Relaxed crystal structures

AgNbTe2 (P63mc), relaxed in r2SCAN+rVV10:
{"group": "P6_3mc", "cell": {"a": 3.764, "c": 16.176}, "sites": [["Nb", "2b", "1/3", "2/3", 0.25], ["Ag", "2b", "1/3", "2/3", 0.4768], ["Te", "2b", "1/3", "2/3", 0.6418], ["Te", "2b", "1/3", "2/3", 0.8601]]}

Ag4TiTe4 (P-43m), relaxed in r2SCAN+rVV10:
{"group": "P-43m", "cell": {"a": 6.368}, "sites": [["Ti", "1a", 0, 0, 0], ["Ag", "3d", 0.5, 0, 0], ["Ag", "1b", 0.5, 0.5, 0.5], ["Te", "4e", 0.2441, 0.2441, 0.2441]]}

AgInTe2 (I-42d), relaxed in r2SCANh:
{"group": "I-42d", "cell": {"a": 6.514, "c": 12.795}, "sites": [["Ag", "4a", 0, 0, 0], ["In", "4b", 0, 0, 0.5], ["Te", "8d", 0.2489, 0.25, 0.125]]}

AgTaTe3 (Cmcm), relaxed in r2SCAN+rVV10:
{"group": "Cmcm", "cell": {"a": 3.757, "b": 15.41, "c": 8.876}, "sites": [["Ta", "4c", 0, 0.263, 0.25], ["Ag", "4a", 0, 0, 0], ["Te", "4c", 0, 0.9027, 0.25], ["Te", "8f", 0, 0.6672, 0.0675]]}

AgPaTe3 (Cmcm), relaxed in r2SCAN+rVV10:
{"group": "Cmcm", "cell": {"a": 4.179, "b": 14.413, "c": 9.676}, "sites": [["Pa", "4c", 0, 0.2527, 0.25], ["Ag", "4a", 0, 0, 0], ["Te", "4c", 0, 0.9081, 0.25], ["Te", "8f", 0, 0.6539, 0.0631]]}

AgPaTe3 (Cm), relaxed in r2SCAN+rVV10:
{"group": "Cm", "cell": {"a": 13.559, "b": 4.244, "c": 10.713, "beta": 87.35}, "sites": [["Ag", "2a", 0.2527, 0, 0.25], ["Pa", "2a", 0.7276, 0, 0.6261], ["Pa", "2a", -0.0252, 0, -0.104], ["Ag", "2a", 0.0429, 0, 0.2329], ["Te", "2a", 0.8637, 0, 0.1371], ["Te", "2a", 0.0628, 0, 0.6328], ["Te", "2a", 0.6219, 0, -0.053], ["Te", "2a", 0.6256, 0, 0.3588], ["Te", "2a", 0.3452, 0, 0.4833], ["Te", "2a", 0.332, 0, 0.8098]]}

AgPaTe3 (Cmcm), relaxed in r2SCANh:
{"group": "Cmcm", "cell": {"a": 4.186, "b": 14.833, "c": 9.61}, "sites": [["Pa", "4c", 0, 0.2559, 0.25], ["Ag", "4a", 0, 0, 0], ["Te", "4c", 0, 0.9082, 0.25], ["Te", "8f", 0, 0.6578, 0.065]]}
